Relaxed structures: amorphous SiO2/HfO2 with an oxide layer of 75% Dy and 25% Mo

Each slab has the added oxide between SiO2 below and HfO2 above. Learned potentials melted, quenched and relaxed it. DFT then relaxed only its middle, for up to 12 steps.

A slab (Dy6Hf24Mo2O111Si24), relaxed in r2SCAN:
167
Lattice="10.5 0 0 0 10.5 0 0 0 30" pbc="T T F"
O 6.755 5.609 5.482
O 3.919 6.022 5.473
O 9.316 6.219 5.49
O 10.026 8.776 5.489
O 8.464 3.611 5.657
O 1.366 6.71 5.655
O 8.96 0.891 5.871
Si 8.218 5.173 6.056
Si 10.4 7.28 6.057
O 2.693 2.35 6.169
O 5.055 3.831 6.223
Si 5.292 5.45 6.156
O 0.951 0.298 6.337
Si 9.948 10.167 6.339
Si 2.692 6.386 6.507
Si 8.991 2.382 6.576
Si 4.161 2.634 6.841
O 0.071 2.704 6.848
O 4.995 1.237 6.864
Si 1.38 1.749 6.935
O 3.12 7.67 7.401
O 5.401 6.365 7.523
O 5.299 9.043 7.475
O 2.547 5.173 7.6
O 8.339 5.241 7.675
O 10.437 7.407 7.687
O 9.418 9.768 7.837
O 8.08 2.36 7.93
Si 5.199 0.071 7.99
Si 4.609 7.704 8.058
O 3.86 3.095 8.363
O 1.715 1.569 8.498
O 6.625 0.3 8.697
Si 9.597 8.398 8.687
Si 3.162 4.442 8.928
O 3.906 0.121 8.968
O 8.208 7.57 8.956
Si 8.342 5.941 9.116
Si 7.755 1.337 9.267
Si 2.686 0.998 9.628
O 4.399 8 9.625
O 1.781 4.305 9.743
O 9.295 0.916 9.758
O 7.104 5.123 9.814
O 4.353 5.202 9.751
O 9.733 5.491 9.855
O 10.252 8.914 10.08
O 1.538 0.087 10.474
Si 0.675 5.188 10.581
Si 5.739 5.445 10.625
Si 10.327 10.491 10.595
O 6.993 1.563 10.741
O 3.251 2.105 10.67
O 1.312 6.565 11.034
Si 5.226 8.259 11.046
O 6.289 9.482 11.009
O 6.107 6.935 11.102
Dy 2.086 8.415 11.596
Si 6.297 0.432 11.778
O 0.46 4.143 11.841
O 4.646 0.569 12.025
O 5.503 4.663 11.992
O 9.945 0.071 12.136
O 4.095 8.349 12.149
Si 3.7 1.842 12.23
O 2.917 4.615 12.778
O 2.177 2.071 12.902
Si 1.583 3.695 12.893
O 6.984 0.307 13.203
O 4.6 2.739 13.215
Si 4.501 4.371 13.217
O 1.281 9.207 13.357
Si 10.441 10.031 13.626
O 6.622 7.228 14.096
O 7.399 4.357 14.316
O 0.939 3.592 14.36
O 9.371 9.094 14.389
O 0.043 0.908 14.559
O 4.826 5.072 14.604
Dy 7.134 9.267 14.674
Mo 7.071 5.818 15.115
O 2.599 0.517 15.201
Mo 1.643 2.002 15.217
O 3.13 2.882 15.744
O 8.658 6.338 15.692
O 5.765 9.855 16.344
Dy 10.112 7.836 16.395
Dy 9.515 0.734 16.677
Dy 4.311 0.913 16.676
Dy 4.307 4.48 16.686
O 8.277 9.445 16.674
O 0.777 2.244 16.768
O 6.17 5.805 16.764
O 1.268 6.475 16.863
O 0.582 9.739 16.916
O 5.527 2.677 16.961
Hf 6.838 9.491 18.116
O 7.837 1.097 18.239
O 2.581 0.941 18.447
O 2.558 4.208 18.393
O 7.981 7.58 18.387
O 7.698 4.298 18.608
O 5.447 7.91 18.636
O 5.318 0.64 18.675
O 10.482 4.253 18.666
O 5.17 4.48 18.749
Hf 1.19 5.906 18.693
O 0.172 7.862 18.727
O 10.408 0.94 18.754
Hf 6.472 2.626 18.801
Hf 1.1 9.75 18.84
Hf 6.621 6.09 18.884
Hf 1.272 2.611 18.961
O 2.843 6.293 19.845
O 2.809 9.323 19.784
O 7.965 9.594 19.969
Hf 3.942 0.77 20.129
Hf 9.135 7.801 20.12
Hf 8.958 0.861 20.193
Hf 9.076 4.312 20.164
Hf 3.802 4.378 20.165
Hf 4.183 7.891 20.192
O 2.695 2.607 20.399
O 7.907 2.554 20.416
O 7.975 6.092 20.427
O 5.198 2.561 20.496
O 10.48 2.61 20.627
O 5.282 6.108 20.636
O 10.493 6.061 20.563
O 10.471 9.642 20.602
O 5.138 9.636 20.74
O 4.057 0.847 22.278
O 9.307 0.852 22.276
O 4.061 4.347 22.279
O 9.31 4.353 22.277
O 9.314 7.845 22.279
O 4.063 7.852 22.281
O 1.332 0.846 22.472
O 6.582 0.848 22.475
O 1.336 4.347 22.474
O 6.586 4.348 22.473
O 1.341 7.846 22.472
O 6.588 7.845 22.474
Hf 0.218 2.597 22.759
Hf 5.467 2.598 22.762
Hf 0.22 6.098 22.762
Hf 5.471 6.097 22.763
Hf 0.221 9.595 22.759
Hf 5.469 9.596 22.763
Hf 2.803 0.846 23.861
Hf 8.053 0.847 23.86
Hf 2.803 4.345 23.862
Hf 8.055 4.348 23.862
Hf 2.807 7.846 23.864
Hf 8.057 7.846 23.862
O 4.095 2.596 24.231
O 9.345 2.6 24.228
O 4.098 6.095 24.232
O 9.349 6.097 24.234
O 4.098 9.598 24.236
O 9.347 9.599 24.227
O 1.654 2.595 24.288
O 6.905 2.599 24.289
O 1.657 6.097 24.292
O 6.908 6.097 24.291
O 1.656 9.595 24.288
O 6.907 9.596 24.289

A slab (Dy6Hf24Mo2O111Si24), relaxed in r2SCAN:
167
Lattice="10.5 0 0 0 10.5 0 0 0 30" pbc="T T F"
O 10.09 9.16 5.404
O 9.346 1.275 5.488
O 10.116 6.56 5.473
O 9.196 4.045 5.62
O 2.081 8.043 5.713
Si 0.441 7.893 5.985
O 7.469 5.895 6.154
Si 9.2 10.285 6.18
Si 9.087 5.543 6.265
O 4.703 9.292 6.304
O 7.614 9.796 6.276
Si 9.341 2.633 6.409
O 5.853 1.203 6.47
O 4.55 5.86 6.46
Si 3.198 8.731 6.785
Si 6.062 10.117 6.815
O 5.995 3.833 6.931
Si 6.083 5.442 6.927
O 0.166 2.857 7.311
Si 6.465 2.39 7.413
O 8.076 2.392 7.388
O 2.293 9.936 7.38
O 0.282 7.858 7.627
O 10.027 10.475 7.585
O 1.754 5.787 7.728
Si 3.392 6.002 7.662
O 9.614 5.577 7.841
O 3.493 7.612 7.938
Si 1.002 10.329 8.279
O 6.267 6.156 8.37
Si 0.398 6.431 8.437
O 6.15 9.936 8.432
O 3.85 4.76 8.631
O 1.461 1.271 8.861
O 6.029 2.026 8.931
Si 0.568 2.601 8.853
O 1.431 3.803 9.476
Si 6.191 0.559 9.627
O 0.822 9.503 9.642
O 9.701 2.31 9.667
Si 6.781 5.705 9.834
Si 3.009 4.018 9.894
O 8.277 4.955 9.998
O 0.506 6.707 9.995
O 3.574 2.557 10.246
O 7.689 0.51 10.311
O 4.952 0.369 10.641
O 6.12 4.436 10.728
Si 8.954 1.419 10.781
O 6.831 6.988 10.846
Si 0.962 10.089 11.149
O 2.977 4.968 11.202
Si 3.727 1.294 11.278
Si 7.666 4.095 11.271
O 2.337 0.402 11.37
O 10.111 0.507 11.491
Si 0.321 7.229 11.532
O 8.235 2.646 11.668
O 9.242 7.406 11.787
O 0.966 8.665 11.943
Si 7.806 6.854 12.157
O 7.873 5.172 12.542
O 0.892 6.045 12.453
O 4.114 1.774 12.729
Si 2.314 5.272 12.667
O 3.298 6.346 13.4
O 7.226 7.407 13.532
O 2.049 3.976 13.592
O 7.675 0.117 14.018
O 6.72 2.928 14.218
O 9.52 2.283 14.581
O 4.789 4.68 14.649
Dy 6.78 5.361 14.591
Dy 4.391 2.532 14.668
Mo 7.887 1.682 14.809
Si 3.947 6.076 14.874
Dy 6.263 8.998 14.881
O 1.605 0.852 14.977
O 1.689 8.368 14.961
O 5.197 7.081 15.192
O 5.114 0.42 15.287
Dy 1.046 3.066 15.254
Mo 1.693 9.823 15.895
O 2.851 5.929 16.012
O 9.554 6.591 16.116
O 2.911 2.986 16.298
O 7.712 4.636 16.377
O 7.554 1.432 16.521
O 10.414 4.246 16.792
Dy 1.134 6.751 16.847
Si 9.12 5.264 16.861
O 6.718 9.358 16.943
O 0.282 9.537 16.922
O 3.225 9.607 16.867
O 5.434 2.727 17.063
Hf 5.584 0.68 17.151
Hf 3.623 3.192 18.163
O 3.996 1.185 18.395
Dy 6.954 3.806 18.458
O 8.872 5.325 18.513
O 1.618 8.013 18.64
O 1.68 2.78 18.729
O 4.907 4.769 18.731
O 1.372 5.461 18.664
O 8.878 2.739 18.792
O 8.845 7.914 18.774
O 8.753 10.455 18.796
O 5.271 9.846 18.917
O 1.563 0.026 19.001
Hf 7.203 9.101 18.972
Hf 3.234 9.345 18.958
Hf 0.021 3.841 19.129
Hf 10.419 9.205 19.203
O 6.633 2.045 19.7
O 3.703 7.561 19.89
O 6.696 7.421 19.979
Hf 8.686 1.312 20.262
Hf 5.1 6.059 20.286
Hf 1.779 6.55 20.258
Hf 8.692 6.481 20.273
Hf 5.071 1.023 20.351
Hf 1.799 1.476 20.372
O 3.623 2.453 20.432
O 0.003 2.402 20.627
O 10.49 7.633 20.574
O 6.977 5.016 20.652
O 10.297 5.096 20.746
O 3.358 10.302 20.788
O 7 10.273 20.772
O 10.274 10.374 20.827
O 3.298 5.23 20.85
O 1.637 1.012 22.425
O 5.148 1.007 22.43
O 8.648 1.011 22.427
O 1.632 6.259 22.422
O 5.147 6.256 22.424
O 8.636 6.262 22.425
O 1.637 3.736 22.616
O 5.14 3.73 22.614
O 8.638 3.735 22.618
O 1.642 8.986 22.612
O 5.145 8.983 22.617
O 8.643 8.984 22.622
Hf 3.389 4.849 22.904
Hf 6.889 4.853 22.908
Hf 10.386 4.854 22.906
Hf 3.393 10.102 22.909
Hf 6.896 10.102 22.912
Hf 10.393 10.106 22.909
Hf 1.638 2.269 24.008
Hf 5.141 2.268 24.009
Hf 8.64 2.268 24.009
Hf 1.639 7.519 24.003
Hf 5.142 7.516 24.006
Hf 8.642 7.516 24.01
O 3.39 0.977 24.376
O 6.897 0.978 24.38
O 10.393 0.978 24.383
O 3.389 3.418 24.434
O 6.886 3.419 24.438
O 10.388 3.42 24.436
O 3.39 6.227 24.368
O 6.891 6.227 24.382
O 10.387 6.228 24.378
O 3.39 8.666 24.434
O 6.89 8.668 24.439
O 10.396 8.669 24.436

A slab (Dy6Hf24Mo2O111Si24), relaxed in r2SCAN:
167
Lattice="10.5 0 0 0 10.5 0 0 0 30" pbc="T T F"
O 8.869 8.301 5.4
O 10.175 5.834 5.521
O 6.502 7.397 5.647
O 0.759 0.532 5.658
O 0.396 3.266 5.703
O 6.655 10.052 5.65
O 6.299 2.237 5.787
O 8.28 4 5.802
O 0.887 8.255 5.962
Si 7.415 8.677 6.045
Si 10.03 7.358 6.088
Si 9.808 4.388 6.196
O 5.803 4.938 6.199
Si 6.811 3.659 6.393
Si 0.844 1.93 6.508
Si 6.358 0.833 6.631
Si 0.954 9.727 6.644
Si 6.037 6.415 6.843
O 2.39 1.992 7.071
O 4.859 0.7 7.348
O 2.43 9.941 7.311
O 7.738 0.859 7.53
O 4.779 7.23 7.485
O 10.222 1.77 7.708
O 9.678 7.114 7.651
O 7.6 8.695 7.687
O 10.159 9.803 7.665
Si 3.263 0.778 7.782
O 9.866 4.404 7.811
O 6.827 3.411 7.99
O 7.197 6.24 8.001
Si 9.21 0.554 8.177
Si 8.287 7.394 8.42
O 2.878 5.903 8.552
O 4.265 3.652 8.809
Si 3.914 7.117 8.828
Si 5.792 3.155 9.213
Si 10.483 4.09 9.244
O 1.59 3.863 9.254
O 3.066 1.008 9.39
Si 3.028 4.551 9.414
O 3.309 8.459 9.441
O 5.904 1.585 9.623
O 8.954 0.327 9.757
O 4.992 6.593 9.96
O 8.495 7.629 9.991
O 9.989 2.794 10.1
O 9.935 5.294 10.199
O 0.718 8.147 10.396
O 6.275 3.951 10.536
O 5.11 9.671 10.82
Si 9.805 7.979 10.937
Si 5.64 0.703 10.965
Si 2.871 1.06 11.011
O 3.315 4.975 10.992
Si 3.642 8.92 10.963
Si 8.68 0.268 11.342
Si 4.35 6.187 11.39
O 1.651 1.994 11.529
O 2.618 10.036 11.524
O 4.341 1.504 11.63
Si 0.103 2.501 11.579
O 7.11 0.592 11.687
Si 9.573 5.185 11.771
O 9.176 9.282 11.871
Si 6.519 4.422 12.039
O 3.709 7.591 11.956
O 9.614 1.343 12.152
O 8.057 4.825 12.202
O 9.707 6.766 12.236
O 10.485 3.95 12.369
O 5.511 5.662 12.387
O 6.148 3.301 13.182
O 7.123 8.685 13.547
O 4.447 9.864 13.939
Dy 9.396 8.221 14.013
O 3.551 4.232 14.28
O 0.869 8.403 14.385
Mo 5.073 3.64 14.694
Mo 5.965 9.337 14.677
Dy 2.774 8.649 15.085
O 6.658 0.168 15.599
O 4.867 2.257 15.744
O 5.938 4.869 15.689
O 5.268 8.062 15.731
O 8.609 8.115 16.026
O 0.518 2.849 16.452
O 2.15 10.022 16.635
O 8.769 5.26 17.019
O 2.888 7.57 16.993
O 7.787 2.798 17.28
Dy 1.815 1.423 17.507
Dy 6.001 1.093 17.554
Hf 9.711 3.514 17.618
Hf 6.744 4.499 17.568
Hf 8.754 7.152 17.63
Dy 4.948 7.77 17.932
O 6.263 9.512 18.146
O 4.936 4.004 18.242
Hf 1.802 8.685 18.238
O 6.798 6.458 18.277
O 0.152 7.415 18.301
O 3.873 1.255 18.49
O 0.62 10.331 18.719
O 0.25 2.302 19.023
O 10.493 4.893 19.094
O 3.567 9.024 19.247
O 7.167 1.231 19.459
O 3.705 6.273 19.457
O 7.343 4.265 19.597
O 8.577 7.612 19.811
Hf 4.044 4.303 19.962
Dy 7.052 9.566 20.16
O 2.463 2.991 20.269
Hf 0.06 6.714 20.305
Hf 0.032 0.716 20.396
O 1.603 7.967 20.436
Hf 3.761 1.143 20.472
Hf 7.156 6.182 20.461
O 5.739 7.767 20.451
Hf 0.483 3.713 20.589
O 5.128 2.692 20.72
Hf 7.241 2.599 20.78
Hf 3.652 7.698 20.769
O 9.28 2.577 20.953
O 1.92 0.323 21.068
O 5.436 5.249 21.144
O 1.604 5.341 21.104
O 8.983 10.258 21.073
O 5.254 10.458 21.118
O 9.039 5.454 21.166
O 0.154 1.396 22.698
O 3.658 1.391 22.697
O 7.162 1.395 22.701
O 0.158 6.647 22.71
O 3.66 6.642 22.707
O 7.165 6.644 22.706
O 0.161 4.119 22.906
O 3.657 4.115 22.895
O 7.162 4.118 22.901
O 0.162 9.366 22.898
O 3.663 9.364 22.892
O 7.166 9.367 22.895
Hf 1.91 5.233 23.193
Hf 5.41 5.232 23.187
Hf 8.912 5.236 23.194
Hf 1.912 10.481 23.177
Hf 5.414 10.482 23.181
Hf 8.913 10.486 23.184
Hf 0.159 2.644 24.288
Hf 3.658 2.644 24.283
Hf 7.16 2.646 24.288
Hf 0.162 7.9 24.293
Hf 3.663 7.898 24.287
Hf 7.165 7.898 24.288
O 1.908 1.351 24.649
O 5.409 1.351 24.654
O 8.91 1.353 24.658
O 1.912 3.792 24.72
O 5.406 3.793 24.71
O 8.909 3.795 24.72
O 1.912 6.605 24.664
O 5.415 6.602 24.658
O 8.911 6.606 24.668
O 1.915 9.047 24.711
O 5.413 9.044 24.709
O 8.913 9.049 24.715

A slab (Dy6Hf24Mo2O111Si24), relaxed in r2SCAN:
167
Lattice="10.5 0 0 0 10.5 0 0 0 29" pbc="T T F"
O 4.819 0.511 5.06
O 2.461 5.691 5.223
O 5.513 8.206 5.212
O 1.726 8.403 5.327
O 7.354 10.024 5.328
O 10.147 10.12 5.3
O 2.208 0.648 5.388
O 3.628 3.132 5.414
O 5.112 5.533 5.401
O 7.657 6.452 5.365
O 10.402 6.494 5.594
Si 3.611 1.467 5.737
Si 5.764 9.775 5.655
Si 3.704 4.766 5.826
Si 6.106 6.777 5.804
Si 1.202 9.896 5.807
Si 1.471 6.856 5.861
Si 8.765 9.824 6.144
Si 8.962 6.721 6.336
O 8.879 8.307 6.741
O 8.666 0.412 7.334
O 3.866 1.414 7.337
O 5.441 9.821 7.262
O 3.632 4.993 7.447
O 6.324 6.992 7.409
O 1.096 9.805 7.411
O 8.414 3.063 7.482
O 1.766 6.825 7.47
O 8.94 5.704 7.615
Si 7.987 1.631 8.131
Si 5.03 0.634 8.154
O 6.371 1.542 8.204
Si 3.048 6.274 8.292
Si 8.961 4.293 8.412
O 4.09 7.516 8.49
O 0.04 3.918 8.773
Si 5.717 7.41 8.826
Si 1.18 9.635 9.038
O 4.478 0.092 9.538
O 6.362 8.763 9.456
O 2.395 5.497 9.617
O 1.865 8.303 9.563
O 10.118 9.644 9.562
O 8 4.442 9.686
O 8.282 1.496 9.764
O 5.926 6.152 9.845
Si 0.979 4.621 9.947
O 1.83 0.328 10
Si 5.429 9.661 10.484
Si 7.207 5.514 10.621
O 0.184 5.78 10.753
O 1.281 3.406 10.927
O 8.237 6.744 10.911
Si 9.868 9.596 11.147
Si 7.695 0.942 11.182
O 6.156 0.382 11.321
Dy 2.85 7.551 11.258
O 4.687 8.573 11.327
O 8.375 9.991 11.519
Si 1.847 0.234 11.644
Si 9.673 6.683 11.625
O 10.3 8.159 11.731
O 0.205 0.214 12.028
O 6.837 4.781 11.977
O 2.444 1.566 12.336
O 2.367 9.362 12.283
O 7.929 1.918 12.445
Si 1.614 3 12.472
O 2.659 4.148 12.961
O 9.599 6.149 13.117
O 3.824 7.04 13.314
O 0.34 2.72 13.403
O 5.33 2.659 13.539
Hf 7.085 3.785 13.687
Dy 9.452 1.207 14.059
Dy 6.024 0.741 14.252
Hf 3.942 3.866 14.415
O 3.966 10.032 14.376
Mo 3.41 8.287 14.464
O 7.883 10.041 14.639
Si 9.748 5.872 14.697
O 1.669 8.064 14.779
O 7.708 2.307 14.932
O 5.799 4.758 14.851
O 8.584 4.767 14.921
O 0.724 5.401 15.082
O 2.639 2.911 15.614
O 9.516 7.284 15.582
O 6.607 7.354 15.597
O 3.587 5.288 15.826
O 0.892 10.174 15.942
O 4.112 7.83 15.985
Dy 2.92 0.804 16.111
O 5.111 1.089 16.141
Hf 7.873 8.699 16.051
O 9.657 1.486 16.428
Hf 5.417 6.032 16.469
Hf 1.804 4.635 16.631
Hf 0.698 8.114 16.575
Dy 8.417 3.542 16.826
O 6.997 5.102 17.384
O 1.833 6.646 17.439
O 9.47 9.15 17.378
O 10.424 4.525 17.48
Mo 10.45 0.439 17.621
O 6.802 9.423 17.606
O 1.413 1.538 17.867
O 7.083 1.995 17.851
O 3.634 10.156 17.876
Hf 5.562 0.625 18.068
O 1.192 9.278 18.249
O 2.61 4.294 18.48
O 4.88 5.994 18.464
O 4.255 1.96 18.9
Si 2.623 9.565 19.036
O 9.429 0.738 19.069
O 8.728 6.578 19.134
O 8.68 3.855 19.228
Hf 2.926 6.26 19.247
Hf 10.256 5.199 19.382
Hf 6.902 5.509 19.379
O 3.307 8.179 19.436
Dy 7.892 8.77 19.507
Hf 2.481 2.313 19.575
Hf 7.7 2.186 19.719
O 2.108 0.287 20
O 6.603 0.337 19.958
O 1.038 6.672 19.978
O 6.347 3.664 20.138
O 6.451 7.319 20.125
O 0.901 3.613 20.159
O 2.468 1.979 21.725
O 7.72 1.98 21.743
O 2.463 5.478 21.724
O 7.715 5.483 21.742
O 2.469 8.992 21.726
O 7.724 8.989 21.743
O 5.194 1.982 21.935
O 10.438 1.979 21.929
O 5.19 5.483 21.929
O 10.435 5.479 21.925
O 5.195 8.984 21.934
O 10.441 8.981 21.931
Hf 1.055 0.232 22.211
Hf 6.31 0.233 22.228
Hf 1.051 3.729 22.209
Hf 6.306 3.732 22.225
Hf 1.05 7.23 22.207
Hf 6.305 7.233 22.226
Hf 3.715 1.981 23.316
Hf 8.972 1.977 23.326
Hf 3.713 5.481 23.313
Hf 8.969 5.478 23.325
Hf 3.717 8.985 23.314
Hf 8.974 8.98 23.326
O 2.424 0.236 23.686
O 4.864 0.232 23.748
O 7.678 0.232 23.704
O 10.121 0.229 23.746
O 2.421 3.733 23.682
O 4.86 3.734 23.743
O 7.674 3.731 23.699
O 10.117 3.728 23.743
O 2.421 7.234 23.676
O 4.86 7.232 23.744
O 7.675 7.232 23.699
O 10.117 7.226 23.741

A slab (Dy6Hf24Mo2O111Si24), relaxed in r2SCAN:
167
Lattice="10.5 0 0 0 10.5 0 0 0 30" pbc="T T F"
O 3.666 2.724 5.536
O 3.032 5.545 5.46
O 1.016 7.548 5.494
O 10.329 9.98 5.685
O 8.821 7.913 5.761
O 4.324 0.111 5.921
O 6.169 8.656 5.885
O 1.853 0.997 6.068
O 6.963 6.157 6.125
Si 2.386 6.914 6.142
O 3.54 8.05 6.122
O 9.912 2.078 6.181
Si 3.625 4.202 6.226
Si 10.304 8.427 6.163
Si 3.38 1.358 6.388
Si 7.364 7.682 6.428
Si 0.332 0.782 6.503
Si 4.714 9.126 6.466
O 7.902 3.769 6.613
O 5.187 4.408 6.593
O 10.488 4.592 6.905
Si 9.413 3.357 7.048
Si 6.7 4.818 6.971
O 2.556 3.998 7.449
O 1.871 6.428 7.625
O 10.494 8.426 7.793
Si 1.29 4.928 7.861
O 3.558 1.579 7.995
O 7.48 7.823 8.028
O 0.295 0.471 8.107
O 4.841 9.188 8.067
O 9.469 2.91 8.609
O 6.757 5.049 8.582
Si 10.331 9.633 8.882
O 4.723 3.605 9.209
Si 4.207 2.097 9.35
O 0.9 4.591 9.373
O 5.371 0.956 9.527
Si 7.778 8.342 9.49
O 8.837 9.588 9.476
Si 5.157 9.856 9.533
Si 10.144 3.682 9.883
Si 6.047 4.353 9.926
O 6.468 9.061 10.012
O 0.82 9.272 10.121
O 2.992 1.887 10.412
O 8.146 7.12 10.452
O 0.251 2.463 10.784
O 6.915 3.419 10.816
O 9.357 4.739 10.814
O 5.372 5.665 10.755
O 4.398 9.62 11.001
Si 1.781 2.236 11.392
Si 9.087 6.217 11.403
O 10.497 7.037 11.44
Si 0.425 8.607 11.558
O 2.221 3.621 12.102
Si 5.208 6.337 12.189
Si 5.576 9.421 12.179
O 5.884 7.813 12.349
O 9.863 9.499 12.319
O 6.892 10.33 12.26
O 1.851 8.519 12.411
Dy 8.754 0.75 12.489
O 1.51 1.115 12.481
O 3.628 6.505 12.629
O 8.481 6.081 12.9
O 5.927 5.494 13.38
Si 2.45 7.319 13.362
O 4.796 9.743 13.602
Hf 1.39 4.351 13.662
Dy 2.687 10.38 13.669
O 10.125 3.545 13.846
O 1.312 6.266 13.814
Si 7.371 5.732 14.059
O 8.707 0.578 14.593
O 3.492 1.801 14.608
O 2.875 8.153 14.677
O 7.817 4.315 14.786
O 7.309 6.968 15.148
Si 9.309 3.865 15.234
Dy 5.894 8.91 15.366
O 5.242 3.745 15.506
O 1.912 4.096 15.56
O 1.664 0.052 15.653
O 6.133 0.777 15.687
Mo 4.816 2.135 15.773
O 9.896 5.232 15.92
O 9.595 2.579 16.202
O 0.458 7.697 16.225
Hf 8.132 0.939 16.364
Dy 1.636 2.064 16.476
Hf 2.093 8.795 16.52
O 4.225 8.983 16.738
Hf 1.218 5.718 16.751
Dy 8.881 7.179 16.817
O 7.674 9.281 16.782
O 7.089 2.646 17.184
O 3.851 2.061 17.251
O 2.565 6.958 17.678
O 7.883 5.382 17.968
O 1.839 4.55 18.32
O 8.715 0.551 18.381
O 0.023 6.314 18.384
O 2.171 9.622 18.432
O 1.383 1.822 18.543
Mo 7.174 3.772 18.548
O 5.573 0.049 18.641
O 5.472 4.242 18.701
Hf 4.177 9.015 18.791
O 5.891 7.934 18.894
Hf 7.438 9.335 18.89
O 8.554 7.706 19.161
O 8.957 3.567 19.312
Hf 1.996 6.308 19.633
Hf 9.076 5.783 19.812
Hf 1.81 3.387 19.95
Dy 5.291 6.102 19.94
Hf 1.76 0.463 19.962
O 6.948 2.394 19.959
Hf 5.209 1.313 20.135
Hf 9.016 1.54 20.143
O 3.485 7.539 20.051
O 3.421 2.194 20.175
O 3.312 4.949 20.423
O 0.408 5.095 20.544
O 7.224 5.154 20.491
O 0.028 10.241 20.504
O 3.737 10.216 20.489
O 7.297 10.384 20.579
O 0.317 2.287 20.67
O 1.907 0.979 22.156
O 5.414 0.981 22.151
O 8.917 0.975 22.16
O 1.903 6.226 22.156
O 5.413 6.226 22.152
O 8.909 6.225 22.156
O 1.907 3.702 22.345
O 5.41 3.705 22.345
O 8.908 3.698 22.345
O 1.912 8.954 22.348
O 5.415 8.956 22.336
O 8.918 8.951 22.347
Hf 0.157 4.821 22.638
Hf 3.658 4.822 22.638
Hf 7.161 4.822 22.639
Hf 0.164 10.074 22.645
Hf 3.664 10.073 22.634
Hf 7.168 10.074 22.634
Hf 1.91 2.237 23.737
Hf 5.412 2.239 23.734
Hf 8.91 2.237 23.741
Hf 1.908 7.488 23.736
Hf 5.411 7.491 23.729
Hf 8.91 7.486 23.738
O 0.165 0.949 24.117
O 3.666 0.949 24.102
O 7.162 0.95 24.104
O 0.159 6.197 24.108
O 3.659 6.201 24.102
O 7.162 6.2 24.108
O 0.158 3.389 24.165
O 3.659 3.39 24.165
O 7.159 3.391 24.169
O 0.161 8.639 24.172
O 3.665 8.64 24.159
O 7.159 8.641 24.16
